Relaxed crystal structures

ScI2Cl (C2/m), relaxed in r2SCAN+rVV10:
{"group": "C2/m", "cell": {"a": 7.13, "b": 11.706, "c": 7.163, "beta": 108.24}, "sites": [["Sc", "4g", 0, 0.1588, 0], ["I", "8j", 0.2488, 0.1716, 0.7532], ["Cl", "4i", 0.1934, 0, 0.2057]]}

Sc2Ge3Br12 (P-31m), relaxed in r2SCAN+rVV10:
{"group": "P-31m", "cell": {"a": 6.785, "c": 12.65}, "sites": [["Sc", "2c", "1/3", "2/3", 0], ["Ge", "1b", 0, 0, 0.5], ["Ge", "2d", "1/3", "2/3", 0.5], ["Br", "6k", 0.3554, 0, 0.119], ["Br", "6k", 0.6672, 0, 0.3696]]}

Sc2Ge3Br12 (Pm), relaxed in r2SCAN+rVV10:
{"group": "Pm", "cell": {"a": 6.834, "b": 11.816, "c": 6.247, "beta": 89.51}, "sites": [["Sc", "2c", 0.5, 0.1597, 0], ["Ge", "2c", 0.0004, 0.3228, 0.9892], ["Ge", "1b", 0.5057, 0.5, 1.0068], ["Br", "1a", 0.3402, 0, 0.2405], ["Br", "1a", 0.6466, 0, 0.7503], ["Br", "2c", 0.3396, 0.3224, 0.247], ["Br", "2c", 0.6593, 0.3201, 0.7482], ["Br", "2c", 0.8137, 0.164, 0.2346], ["Br", "2c", 0.1809, 0.1676, 0.7579], ["Br", "1b", 0.8087, 0.5, 0.2597], ["Br", "1b", 0.1575, 0.5, 0.7335]]}

Sc2Ge3Cl12 (P31m), relaxed in r2SCAN+rVV10:
{"group": "P31m", "cell": {"a": 6.56, "c": 12.105}, "sites": [["Sc", "2b", "1/3", "2/3", 0], ["Ge", "1a", 0, 0, 0.4681], ["Ge", "2b", "1/3", "2/3", 0.5034], ["Cl", "3c", 0.3019, 0, 0.3596], ["Cl", "3c", 0.3637, 0, 0.8856], ["Cl", "3c", 0.6112, 0, 0.6243], ["Cl", "3c", 0.6313, 0, 0.1152]]}

Sc2Ge3Br12 (P31m), no spin, relaxed in r2SCAN+rVV10:
{"group": "P31m", "cell": {"a": 6.795, "c": 12.71}, "sites": [["Sc", "2b", "1/3", "2/3", 0], ["Ge", "1a", 0, 0, 0.4823], ["Ge", "2b", "1/3", "2/3", 0.5059], ["Br", "3c", 0.3214, 0, 0.3666], ["Br", "3c", 0.3544, 0, 0.882], ["Br", "3c", 0.6507, 0, 0.6295], ["Br", "3c", 0.6427, 0, 0.1186]]}

Sc2Sn3Cl12 (Pm), relaxed in r2SCAN+rVV10:
{"group": "Pm", "cell": {"a": 7.195, "b": 11.685, "c": 5.718, "beta": 92.09}, "sites": [["Sc", "2c", 0.5, 0.1561, 0], ["Sn", "2c", -0.0044, 0.3109, 1.0521], ["Sn", "1b", 0.502, 0.5, -0.0627], ["Cl", "1a", 0.34, 0, 0.2167], ["Cl", "1a", 0.6036, 0, 0.7434], ["Cl", "2c", 0.3933, 0.3285, 0.2357], ["Cl", "2c", 0.6892, 0.2941, 0.7581], ["Cl", "2c", 0.7752, 0.1432, 0.2534], ["Cl", "2c", 0.2067, 0.1891, 0.7551], ["Cl", "1b", 0.7712, 0.5, 0.2511], ["Cl", "1b", 0.0806, 0.5, 0.7757]]}

Sc2Ge3Br12 (P-3), relaxed in r2SCAN+rVV10:
{"group": "P-3", "cell": {"a": 6.851, "c": 12.507}, "sites": [["Sc", "2d", "1/3", "2/3", 0.252], ["Ge", "2d", "2/3", "1/3", 0.2615], ["Ge", "1a", 0, 0, 0], ["Br", "6g", 0.3282, 0.9778, 0.1235], ["Br", "6g", 0.6419, 0.9906, 0.3708]]}

Sc6Sn7Cl32 (P-3), relaxed in r2SCAN+rVV10:
{"group": "P-3", "cell": {"a": 11.118, "c": 11.757}, "sites": [["Sc", "6g", 0.3342, 0.0016, 0.0014], ["Sn", "1b", 0, 0, 0.5], ["Sn", "6g", 0.4239, 0.2704, 0.4484], ["Cl", "6g", 0.2406, 0.1227, 0.1201], ["Cl", "6g", 0.5703, 0.7848, 0.1173], ["Cl", "6g", 0.9148, 0.4584, 0.1232], ["Cl", "2d", "1/3", "2/3", 0.673], ["Cl", "6g", 0.2424, 0.1988, 0.6208], ["Cl", "6g", 0.5213, 0.1363, 0.5781]]}

Sc2Ge3Br6Cl6 (P-31m), relaxed in r2SCAN+rVV10:
{"group": "P-31m", "cell": {"a": 6.642, "c": 12.365}, "sites": [["Sc", "2c", "1/3", "2/3", 0], ["Ge", "1b", 0, 0, 0.5], ["Ge", "2d", "1/3", "2/3", 0.5], ["Cl", "6k", 0.3698, 0, 0.1117], ["Br", "6k", 0.6673, 0, 0.3634]]}

Sc6Ge7Br14Cl18 (P3), relaxed in r2SCAN+rVV10:
{"group": "P3", "cell": {"a": 10.944, "c": 12.582}, "sites": [["Sc", "3d", 0.3347, 0.0023, 0.0004], ["Sc", "3d", 0.6649, -0.0026, 0], ["Ge", "1a", 0, 0, 0.5042], ["Ge", "3d", 0.4262, 0.2516, 0.4953], ["Ge", "3d", 0.554, 0.7037, 0.5027], ["Cl", "3d", 0.2336, 0.119, 0.1102], ["Cl", "3d", 0.5703, 0.7831, 0.1135], ["Cl", "3d", 0.9051, 0.4531, 0.1146], ["Cl", "3d", 0.7616, 0.8789, 0.8877], ["Cl", "3d", 0.4308, 0.2176, 0.8881], ["Cl", "3d", 0.0957, 0.5471, 0.8866], ["Br", "1b", "1/3", "2/3", 0.6409], ["Br", "3d", 0.1886, 0.2029, 0.6182], ["Br", "3d", 0.4867, 0.1073, 0.6239], ["Br", "1c", "2/3", "1/3", 0.3676], ["Br", "3d", 0.765, 0.7331, 0.3712], ["Br", "3d", 0.506, 0.8826, 0.383]]}

Sc6Ge7Br14Cl18 (P1), relaxed in r2SCAN+rVV10:
{"group": "P1", "cell": {"a": 10.923, "b": 10.936, "c": 12.703, "alpha": 97.75, "beta": 84.66, "gamma": 119.57}, "sites": [["Sc", "1a", 0.3333, 0, 0], ["Sc", "1a", -0.0019, 0.3326, 0.0009], ["Sc", "1a", 0.667, 0.6641, -0.0098], ["Sc", "1a", 0.6665, -0.0018, -0.0086], ["Sc", "1a", 0.0019, 0.6667, -0.0039], ["Sc", "1a", 0.3334, 0.3345, 0.0035], ["Ge", "1a", 0.0108, 0.0328, 0.4999], ["Ge", "1a", 0.1598, 0.4444, 0.5021], ["Ge", "1a", 0.2773, 0.8529, 0.4946], ["Ge", "1a", 0.4637, 0.2941, 0.4959], ["Ge", "1a", 0.5691, 0.7195, 0.4969], ["Ge", "1a", 0.7348, 0.1612, 0.4976], ["Ge", "1a", 0.8607, 0.5941, 0.497], ["Br", "1a", 0.1769, 0.273, 0.6208], ["Br", "1a", 0.3034, 0.6558, 0.6327], ["Br", "1a", 0.5243, 0.1464, 0.6195], ["Br", "1a", 0.6383, 0.5394, 0.6224], ["Br", "1a", 0.7799, 1.0153, 0.6205], ["Br", "1a", 0.906, 0.401, 0.6115], ["Br", "1a", 0.0193, 0.8005, 0.6251], ["Br", "1a", 0.7962, 0.7535, 0.3804], ["Br", "1a", 0.9873, 0.16, 0.3608], ["Br", "1a", 0.1301, 0.643, 0.3673], ["Br", "1a", 0.2603, 0.0285, 0.3806], ["Br", "1a", 0.411, 0.4888, 0.3798], ["Br", "1a", 0.5191, 0.8746, 0.3828], ["Br", "1a", 0.652, 0.3191, 0.3597], ["Cl", "1a", 0.2375, 0.1366, 0.117], ["Cl", "1a", 0.8717, 0.1297, 0.1086], ["Cl", "1a", 0.8783, 0.7823, 0.1024], ["Cl", "1a", 0.5651, 0.7972, 0.1021], ["Cl", "1a", 0.211, 0.7984, 0.1095], ["Cl", "1a", 0.2069, 0.443, 0.1167], ["Cl", "1a", 0.8993, 0.4704, 0.1125], ["Cl", "1a", 0.5503, 0.4701, 0.1079], ["Cl", "1a", 0.543, 0.1052, 0.1104], ["Cl", "1a", 0.7644, 0.8622, 0.8757], ["Cl", "1a", 0.1258, 0.8679, 0.8861], ["Cl", "1a", 0.1203, 0.2161, 0.8936], ["Cl", "1a", 0.4326, 0.2005, 0.8891], ["Cl", "1a", 0.7905, 0.2039, 0.8855], ["Cl", "1a", 0.7939, 0.5541, 0.88], ["Cl", "1a", 0.1021, 0.5295, 0.8862], ["Cl", "1a", 0.4505, 0.5276, 0.8844], ["Cl", "1a", 0.4574, 0.8933, 0.8794]]}

Sc2Sn3Br12 (P21/m), relaxed in r2SCAN:
{"group": "P2_1/m", "cell": {"a": 6.451, "b": 24.266, "c": 7.536, "beta": 91.81}, "sites": [["Sc", "4f", 0.001, 0.0762, 0.0659], ["Sn", "2e", 0.9708, 0.25, 0.08], ["Sn", "4f", 0.0307, 0.1531, 0.5653], ["Br", "2e", 0.2548, 0.25, 0.3574], ["Br", "2e", 0.79, 0.25, 0.6581], ["Br", "4f", 0.2393, 0.644, 0.7444], ["Br", "4f", 0.2316, 0.0109, 0.8683], ["Br", "4f", 0.2322, 0.1638, 0.9558], ["Br", "4f", 0.2344, 0.0635, 0.3435], ["Br", "4f", 0.2501, 0.5967, 0.2217]]}

Sc2Sn3Br12 (P21/m), relaxed in r2SCAN+rVV10:
{"group": "P2_1/m", "cell": {"a": 6.122, "b": 23.805, "c": 7.474, "beta": 93.14}, "sites": [["Sc", "4f", 0.0075, 0.0753, 0.0827], ["Sn", "2e", 0.9619, 0.25, 0.1012], ["Sn", "4f", 0.0608, 0.1508, 0.5885], ["Br", "2e", 0.2759, 0.25, 0.3831], ["Br", "2e", 0.8095, 0.25, 0.6754], ["Br", "4f", 0.237, 0.6423, 0.7189], ["Br", "4f", 0.2397, 0.0134, 0.8667], ["Br", "4f", 0.2508, 0.1654, 0.986], ["Br", "4f", 0.2561, 0.0567, 0.3606], ["Br", "4f", 0.2596, 0.6003, 0.207]]}

Sc2Sn3Br12 (Ia-3d), relaxed in r2SCAN+rVV10:
{"group": "Ia-3d", "cell": {"a": 15.863}, "sites": [["Sc", "16a", 0, 0, 0], ["Sn", "24c", 0.125, 0, 0.25], ["Br", "96h", 0.0358, 0.0573, 0.6524]]}

Sc2Sn3Br12 (R3c), relaxed in r2SCAN+rVV10:
{"group": "R3c", "cell": {"a": 22.523, "c": 13.898}, "sites": [["Sc", "6a", 0, 0, 0], ["Sc", "18b", 0.1647, 0.3317, 0.3174], ["Sn", "18b", -0.0169, 0.116, 0.2479], ["Sn", "18b", 0.0043, 0.6294, 0.2604], ["Br", "18b", 0.2074, 0.4051, 0.4795], ["Br", "18b", 0.7874, 0.5996, 0.4878], ["Br", "18b", 0.7216, 0.9646, 0.3591], ["Br", "18b", 0.2764, 0.0329, 0.6126], ["Br", "18b", 0.1581, 0.7242, 0.2366], ["Br", "18b", 0.8413, 0.2752, 0.7397], ["Br", "18b", 0.5747, 0.2383, 0.2167], ["Br", "18b", 0.4279, 0.7617, 0.779]]}
